Relaxed structures from a DFT study of cyclo[CH2CHCHCHCHCH] adsorbed on Al-terminated Al3Ti(110)

They can include metastable forms and reference structures, such as a clean host or a free molecule. Learned potentials proposed many of the starting structures, and made any amorphous part.

A slab (Al66C6H7Ti18), relaxed in rev-vdW-DF2 with the first 48 atoms held:
97
Lattice="10.842 0 0 -2.7105 12.9145 0 0 0 25" pbc="T T F"
Al 1.355 2.152 6
Al 4.066 2.152 6
Al 6.776 2.152 6
Al 9.487 2.152 6
Al -1.355 6.457 6
Al 1.355 6.457 6
Al 4.066 6.457 6
Al 6.776 6.457 6
Al -1.355 10.762 6
Al 1.355 10.762 6
Al 4.066 10.762 6
Al 6.776 10.762 6
Al 0 0 7.355
Ti 2.711 0 7.355
Al 5.421 0 7.355
Ti 8.132 0 7.355
Ti 0 4.305 7.355
Al 2.71 4.305 7.355
Ti 5.421 4.305 7.355
Al 8.132 4.305 7.355
Al 0 8.61 7.355
Ti 2.711 8.61 7.355
Al 5.421 8.61 7.355
Ti 8.131 8.61 7.355
Al 1.355 2.152 8.71
Al 4.066 2.152 8.71
Al 6.776 2.152 8.71
Al 9.487 2.152 8.71
Al -1.355 6.457 8.71
Al 1.355 6.457 8.71
Al 4.066 6.457 8.71
Al 6.776 6.457 8.71
Al -1.355 10.762 8.71
Al 1.355 10.762 8.71
Al 4.066 10.762 8.71
Al 6.776 10.762 8.71
Ti 0 0 10.066
Al 2.711 0 10.066
Ti 5.421 0 10.066
Al 8.132 0 10.066
Al 0 4.305 10.066
Ti 2.71 4.305 10.066
Al 5.421 4.305 10.066
Ti 8.132 4.305 10.066
Ti 0 8.61 10.066
Al 2.711 8.61 10.066
Ti 5.421 8.61 10.066
Al 8.131 8.61 10.066
Al 1.352 2.151 11.379
Al 4.062 2.156 11.416
Al 6.779 2.155 11.421
Al 9.489 2.15 11.379
Al -1.355 6.457 11.408
Al 1.353 6.458 11.408
Al 4.067 6.459 11.405
Al 6.775 6.458 11.407
Al -1.352 10.759 11.408
Al 1.356 10.765 11.406
Al 4.065 10.765 11.406
Al 6.774 10.758 11.408
Ti 2.701 0.004 12.763
Ti 8.141 0.001 12.761
Ti -0.001 4.303 12.773
Ti 5.42 4.32 12.753
Ti 2.709 8.616 12.785
Ti 8.132 8.608 12.787
Al 8.132 12.89 12.938
Al 5.421 0.069 12.993
Al 2.713 4.295 12.963
Al 8.127 4.292 12.966
Al 0 8.616 12.966
Al 5.42 8.614 12.964
Al 1.335 2.132 14.004
Al 9.506 2.13 14.004
Al -1.355 6.458 14.061
Al 1.355 6.461 14.063
Al 4.067 6.455 14.056
Al 6.772 6.452 14.057
Al -1.351 10.771 14.064
Al 1.355 10.783 14.053
Al 4.065 10.782 14.054
Al 6.772 10.77 14.062
Al 4.036 2.164 14.175
Al 6.805 2.157 14.185
H 5.462 4.236 16.239
C 6.654 2.425 16.39
C 4.184 2.488 16.394
H 7.63 2.911 16.516
H 3.231 3.025 16.484
H 7.509 0.46 16.719
H 3.228 0.57 16.696
C 6.586 1.049 16.716
C 4.178 1.112 16.705
C 5.439 3.26 16.75
C 5.367 0.398 16.927
H 2.626 12.242 17.127
H 5.443 3.47 17.843

A slab (Al66C6H7Ti18), relaxed in rev-vdW-DF2 with the first 48 atoms held:
97
Lattice="10.842 0 0 -2.7105 12.9145 0 0 0 25" pbc="T T F"
Al 1.355 2.152 6
Al 4.066 2.152 6
Al 6.776 2.152 6
Al 9.487 2.152 6
Al -1.355 6.457 6
Al 1.355 6.457 6
Al 4.066 6.457 6
Al 6.776 6.457 6
Al -1.355 10.762 6
Al 1.355 10.762 6
Al 4.066 10.762 6
Al 6.776 10.762 6
Al 0 0 7.355
Ti 2.711 0 7.355
Al 5.421 0 7.355
Ti 8.132 0 7.355
Ti 0 4.305 7.355
Al 2.71 4.305 7.355
Ti 5.421 4.305 7.355
Al 8.132 4.305 7.355
Al 0 8.61 7.355
Ti 2.711 8.61 7.355
Al 5.421 8.61 7.355
Ti 8.131 8.61 7.355
Al 1.355 2.152 8.71
Al 4.066 2.152 8.71
Al 6.776 2.152 8.71
Al 9.487 2.152 8.71
Al -1.355 6.457 8.71
Al 1.355 6.457 8.71
Al 4.066 6.457 8.71
Al 6.776 6.457 8.71
Al -1.355 10.762 8.71
Al 1.355 10.762 8.71
Al 4.066 10.762 8.71
Al 6.776 10.762 8.71
Ti 0 0 10.066
Al 2.711 0 10.066
Ti 5.421 0 10.066
Al 8.132 0 10.066
Al 0 4.305 10.066
Ti 2.71 4.305 10.066
Al 5.421 4.305 10.066
Ti 8.132 4.305 10.066
Ti 0 8.61 10.066
Al 2.711 8.61 10.066
Ti 5.421 8.61 10.066
Al 8.131 8.61 10.066
Al 1.359 2.153 11.378
Al 4.062 2.153 11.379
Al 6.772 2.154 11.422
Al 9.49 2.154 11.423
Al -1.355 6.453 11.406
Al 1.353 6.459 11.408
Al 4.068 6.46 11.407
Al 6.775 6.454 11.407
Al -1.354 10.76 11.409
Al 1.354 10.761 11.409
Al 4.067 10.763 11.407
Al 6.776 10.763 11.406
Ti 8.131 0.001 12.754
Ti 0.009 4.304 12.762
Ti 5.412 4.304 12.761
Ti 2.709 8.61 12.786
Ti 8.132 8.6 12.787
Ti 0 12.912 12.77
Al 2.71 4.325 12.944
Al 5.431 0.02 12.983
Al 10.832 0.02 12.981
Al 8.132 4.255 12.952
Al 0 8.608 12.966
Al 5.42 8.607 12.968
Al 1.375 2.161 14.001
Al 4.046 2.161 14.001
Al -1.352 6.438 14.056
Al 6.772 6.437 14.057
Al 1.352 6.45 14.062
Al 4.068 6.45 14.062
Al -1.358 10.759 14.063
Al 1.356 10.762 14.061
Al 4.072 10.774 14.055
Al 6.77 10.771 14.054
Al 6.759 2.157 14.196
Al 9.504 2.152 14.201
H 8.162 4.202 16.231
C 6.894 2.445 16.42
C 9.373 2.405 16.423
H -0.503 2.9 16.571
H 5.944 2.974 16.55
H 5.956 0.521 16.745
C 9.314 1.027 16.737
C 6.905 1.067 16.731
H 10.245 0.45 16.756
C 8.146 3.233 16.761
C 8.099 0.362 16.931
H 5.37 12.204 17.123
H 8.147 3.474 17.849

A slab (Al66C6H7Ti18), relaxed in rev-vdW-DF2 with the first 48 atoms held:
97
Lattice="10.842 0 0 -2.7105 12.9145 0 0 0 25" pbc="T T F"
Al 1.355 2.152 6
Al 4.066 2.152 6
Al 6.776 2.152 6
Al 9.487 2.152 6
Al -1.355 6.457 6
Al 1.355 6.457 6
Al 4.066 6.457 6
Al 6.776 6.457 6
Al -1.355 10.762 6
Al 1.355 10.762 6
Al 4.066 10.762 6
Al 6.776 10.762 6
Al 0 0 7.355
Ti 2.711 0 7.355
Al 5.421 0 7.355
Ti 8.132 0 7.355
Ti 0 4.305 7.355
Al 2.71 4.305 7.355
Ti 5.421 4.305 7.355
Al 8.132 4.305 7.355
Al 0 8.61 7.355
Ti 2.711 8.61 7.355
Al 5.421 8.61 7.355
Ti 8.131 8.61 7.355
Al 1.355 2.152 8.71
Al 4.066 2.152 8.71
Al 6.776 2.152 8.71
Al 9.487 2.152 8.71
Al -1.355 6.457 8.71
Al 1.355 6.457 8.71
Al 4.066 6.457 8.71
Al 6.776 6.457 8.71
Al -1.355 10.762 8.71
Al 1.355 10.762 8.71
Al 4.066 10.762 8.71
Al 6.776 10.762 8.71
Ti 0 0 10.066
Al 2.711 0 10.066
Ti 5.421 0 10.066
Al 8.132 0 10.066
Al 0 4.305 10.066
Ti 2.71 4.305 10.066
Al 5.421 4.305 10.066
Ti 8.132 4.305 10.066
Ti 0 8.61 10.066
Al 2.711 8.61 10.066
Ti 5.421 8.61 10.066
Al 8.131 8.61 10.066
Al 1.354 2.146 11.408
Al 9.485 2.149 11.409
Al 4.061 2.154 11.41
Al 6.779 2.155 11.408
Al -1.354 6.458 11.404
Al 1.358 6.455 11.409
Al 4.066 6.456 11.41
Al 6.778 6.457 11.409
Al -1.352 10.763 11.41
Al 1.358 10.763 11.383
Al 4.061 10.762 11.38
Al 6.772 10.764 11.428
Ti 8.116 0 12.754
Ti 0.001 4.294 12.785
Ti 5.421 4.306 12.789
Ti 2.712 8.607 12.77
Ti 8.137 8.618 12.759
Ti 0.008 12.909 12.759
Al 5.418 0.026 12.941
Al 2.711 4.295 12.967
Al 8.132 4.298 12.973
Al -0.001 8.606 12.972
Al 5.431 8.618 12.976
Al 8.13 12.83 12.98
Al -1.355 6.453 14.05
Al 1.372 10.777 14.009
Al 4.042 10.778 14.006
Al 1.356 2.125 14.054
Al 4.06 2.142 14.066
Al 6.78 2.143 14.064
Al 9.484 2.121 14.058
Al 1.358 6.447 14.065
Al 4.069 6.455 14.064
Al 6.789 6.476 14.064
Al -1.322 10.724 14.182
Al 6.741 10.742 14.213
H -0.863 8.463 16.206
C 7.002 10.764 16.369
C 8.312 11.341 16.435
H -2.434 12.431 16.363
C -1.372 10.569 16.487
H -0.434 11.1 16.676
H 6.179 11.427 16.66
C 6.913 9.358 16.804
H 5.914 8.926 16.921
C -1.429 9.107 16.913
C 8 8.603 17.047
H 7.874 7.573 17.39
H -0.896 8.988 17.878

A slab (Al66C6H7Ti18), relaxed in rev-vdW-DF2 with the first 48 atoms held:
97
Lattice="10.842 0 0 -2.7105 12.9145 0 0 0 25" pbc="T T F"
Al 1.355 2.152 6
Al 4.066 2.152 6
Al 6.776 2.152 6
Al 9.487 2.152 6
Al -1.355 6.457 6
Al 1.355 6.457 6
Al 4.066 6.457 6
Al 6.776 6.457 6
Al -1.355 10.762 6
Al 1.355 10.762 6
Al 4.066 10.762 6
Al 6.776 10.762 6
Al 0 0 7.355
Ti 2.711 0 7.355
Al 5.421 0 7.355
Ti 8.132 0 7.355
Ti 0 4.305 7.355
Al 2.71 4.305 7.355
Ti 5.421 4.305 7.355
Al 8.132 4.305 7.355
Al 0 8.61 7.355
Ti 2.711 8.61 7.355
Al 5.421 8.61 7.355
Ti 8.131 8.61 7.355
Al 1.355 2.152 8.71
Al 4.066 2.152 8.71
Al 6.776 2.152 8.71
Al 9.487 2.152 8.71
Al -1.355 6.457 8.71
Al 1.355 6.457 8.71
Al 4.066 6.457 8.71
Al 6.776 6.457 8.71
Al -1.355 10.762 8.71
Al 1.355 10.762 8.71
Al 4.066 10.762 8.71
Al 6.776 10.762 8.71
Ti 0 0 10.066
Al 2.711 0 10.066
Ti 5.421 0 10.066
Al 8.132 0 10.066
Al 0 4.305 10.066
Ti 2.71 4.305 10.066
Al 5.421 4.305 10.066
Ti 8.132 4.305 10.066
Ti 0 8.61 10.066
Al 2.711 8.61 10.066
Ti 5.421 8.61 10.066
Al 8.131 8.61 10.066
Al 1.358 2.153 11.383
Al 4.061 2.152 11.38
Al 6.772 2.155 11.43
Al 9.49 2.153 11.407
Al 1.35 6.459 11.41
Al 4.067 6.46 11.408
Al 6.774 6.454 11.409
Al 9.485 6.451 11.408
Al -1.352 10.759 11.409
Al 1.355 10.761 11.41
Al 4.067 10.763 11.411
Al 6.777 10.763 11.403
Ti 8.137 0.009 12.757
Ti 0.007 4.298 12.761
Ti 5.405 4.306 12.753
Ti 2.711 8.612 12.79
Ti 8.132 8.599 12.785
Ti 0.001 12.913 12.77
Al 2.706 4.331 12.941
Al 5.431 0.011 12.977
Al 8.129 4.221 12.979
Al 0 8.601 12.966
Al 5.42 8.604 12.973
Al 8.131 12.91 12.97
Al 1.371 2.167 14.011
Al 4.04 2.168 14.007
Al 6.776 10.758 14.05
Al 1.349 6.448 14.066
Al 4.069 6.449 14.064
Al 6.773 6.426 14.058
Al 9.487 6.432 14.054
Al -1.353 10.752 14.065
Al 1.358 10.76 14.063
Al 4.079 10.785 14.068
Al 6.74 2.136 14.217
Al 9.518 2.109 14.177
H 7.175 12.703 16.182
C 7.012 2.187 16.36
C 8.346 2.719 16.433
H 8.48 3.804 16.36
C 9.472 1.908 16.506
H -0.411 2.403 16.69
H 6.217 2.883 16.65
C 6.873 0.793 16.821
C 9.362 0.445 16.91
H 5.86 0.401 16.952
C 7.932 -0.001 17.067
H 5.059 11.894 17.426
H 9.912 0.289 17.86
